Relaxed crystal structures

Mg3Ni2Si (Fd-3m), relaxed in r2SCAN:
{"group": "Fd-3m", "origin": 2, "cell": {"a": 11.233}, "sites": [["Mg", "48f", 0.3219, 0.125, 0.125], ["Ni", "32e", 0.2946, 0.2946, 0.2946], ["Si", "16d", 0.5, 0.5, 0.5]]}

Mg3Ni2As (Fd-3m), relaxed in r2SCAN:
{"group": "Fd-3m", "origin": 2, "cell": {"a": 11.369}, "sites": [["Mg", "48f", 0.3207, 0.125, 0.125], ["Ni", "32e", 0.2922, 0.2922, 0.2922], ["As", "16d", 0.5, 0.5, 0.5]]}

Mg3Ni2Sb (Fd-3m), relaxed in r2SCAN:
{"group": "Fd-3m", "origin": 2, "cell": {"a": 11.739}, "sites": [["Mg", "48f", 0.3163, 0.125, 0.125], ["Ni", "32e", 0.2881, 0.2881, 0.2881], ["Sb", "16d", 0.5, 0.5, 0.5]]}

Mg2NiSi (P63/mmc), relaxed in PBEsol:
{"group": "P6_3/mmc", "cell": {"a": 4.068, "c": 9.059}, "sites": [["Mg", "4f", "1/3", "2/3", 0.5957], ["Ni", "2b", 0, 0, 0.25], ["Si", "2c", "1/3", "2/3", 0.25]]}

MgNiSi2 (Cmcm), relaxed in PBEsol:
{"group": "Cmcm", "cell": {"a": 3.679, "b": 8.919, "c": 6.742}, "sites": [["Mg", "4c", 0, 0.0653, 0.25], ["Ni", "4c", 0, 0.7849, 0.25], ["Si", "8f", 0, 0.3556, 0.0482]]}

MgNiSi2 (C2221), relaxed in r2SCAN:
{"group": "C222_1", "cell": {"a": 5.452, "b": 6.973, "c": 6.105}, "sites": [["Mg", "4a", 0.1416, 0, 0], ["Ni", "4b", 0, 0.3069, 0.25], ["Si", "8c", 0.1605, 0.3671, 0.8854]]}

MgNi3B2 (P6222), relaxed in PBEsol:
{"group": "P6_222", "cell": {"a": 4.838, "c": 8.666}, "sites": [["Mg", "3a", 0, 0, 0], ["Ni", "6f", 0.5, 0, 0.208], ["Ni", "3d", 0.5, 0, 0.5], ["B", "6i", 0.3871, 0.7742, 0]]}

Mg6Ni7Be16 (Fm-3m), relaxed in r2SCAN:
{"group": "Fm-3m", "cell": {"a": 10.77}, "sites": [["Mg", "24e", 0.2112, 0, 0], ["Be", "32f", 0.175, 0.175, 0.175], ["Be", "32f", 0.3746, 0.3746, 0.3746], ["Ni", "4b", 0.5, 0.5, 0.5], ["Ni", "24d", 0, 0.25, 0.25]]}

Mg6Ni7Al16 (Fm-3m), relaxed in r2SCAN:
{"group": "Fm-3m", "cell": {"a": 11.959}, "sites": [["Mg", "24e", 0.1938, 0, 0], ["Al", "32f", 0.1682, 0.1682, 0.1682], ["Al", "32f", 0.3823, 0.3823, 0.3823], ["Ni", "4b", 0.5, 0.5, 0.5], ["Ni", "24d", 0, 0.25, 0.25]]}

Mg3Ni4Al8 (Fm-3m), relaxed in PBEsol:
{"group": "Fm-3m", "cell": {"a": 11.993}, "sites": [["Mg", "24e", 0.205, 0, 0], ["Al", "32f", 0.1661, 0.1661, 0.1661], ["Al", "32f", 0.3814, 0.3814, 0.3814], ["Ni", "4a", 0, 0, 0], ["Ni", "4b", 0.5, 0.5, 0.5], ["Ni", "24d", 0, 0.25, 0.25]]}
